Relaxed point defects in PdO2 (P-3m1)

Each is one defect in a periodic cell, named by the atoms that it adds and removes. Nearby atoms may have rearranged, and its site needn't be the most stable one. Unless it was free, the lattice is the bulk crystal's, which may come from another functional.

O in place of one Pd atom (O49Pd23, charge +1, atomic moments summing to 0.9 μB), loosely relaxed in r2SCAN+rVV10:
72
Lattice="6.1002 0 -8.281 -3.0501 5.2829 -8.281 3.0501 5.2829 8.281" pbc="T T T"
Pd 4.578 2.642 -12.407
Pd 0.001 5.282 -12.405
Pd 3.053 5.285 -12.406
Pd 4.576 7.926 -12.409
O 1.527 4.408 -11.43
O 4.577 4.405 -11.433
O 3.049 7.046 -11.432
O 3.034 3.518 -9.242
O 1.504 6.163 -9.228
O 4.549 6.15 -9.249
Pd 4.569 2.634 -8.274
Pd -0.044 5.285 -8.286
Pd 3.032 5.28 -8.266
Pd 6.087 5.266 -8.286
Pd 1.524 7.925 -8.261
Pd 4.59 7.91 -8.298
O 5.777 10.386 -8.028
O 4.742 9.766 -7.373
O 3.031 1.774 -7.301
O -1.441 4.316 -7.265
O 1.487 4.394 -7.316
O 4.562 4.402 -7.307
O -0.016 7.038 -7.292
O 6.098 7.028 -7.316
O 3.051 7.055 -7.298
O 6.076 1.91 -7.237
O 4.575 0.879 -5.094
O -0.001 3.528 -5.101
O 3.052 3.521 -5.1
O 6.096 3.514 -5.101
O -1.52 6.162 -5.096
O 1.528 6.162 -5.103
O 4.578 6.167 -5.097
O 3.069 8.812 -5.106
O 6.1 8.803 -5.092
Pd 1.523 2.643 -4.132
Pd 4.574 2.641 -4.119
Pd 0.003 5.286 -4.123
Pd 3.053 5.284 -4.129
Pd 6.101 5.282 -4.13
Pd 1.531 7.927 -4.137
Pd 4.58 7.925 -4.117
O 0.002 1.764 -3.158
O 3.038 1.76 -3.15
O 1.529 4.403 -3.156
O 4.573 4.403 -3.155
O 7.623 4.403 -3.159
O 3.049 7.046 -3.155
O 0.009 7.058 -3.155
O 1.526 9.684 -3.159
O 6.109 7.039 -3.149
O 1.642 0.954 -1.016
O -0.013 3.506 -0.982
O 6.1 3.526 -0.956
O 1.519 6.145 -0.967
O 4.562 6.146 -0.958
O 7.528 6.226 -0.995
O 0.006 8.663 -1.034
O 3.033 8.802 -0.989
O 3.04 3.507 -0.946
Pd 1.506 2.615 0.001
Pd 3.039 5.274 0.018
Pd 6.096 5.301 0.002
Pd 1.511 7.923 -0.011
Pd 4.552 7.923 -0.001
O 1.5 4.386 0.97
O 4.58 4.4 0.988
O 3.034 7.045 0.973
O 3.051 3.522 3.177
O 1.527 6.162 3.181
O 4.576 6.161 3.18
Pd 3.051 5.283 4.155
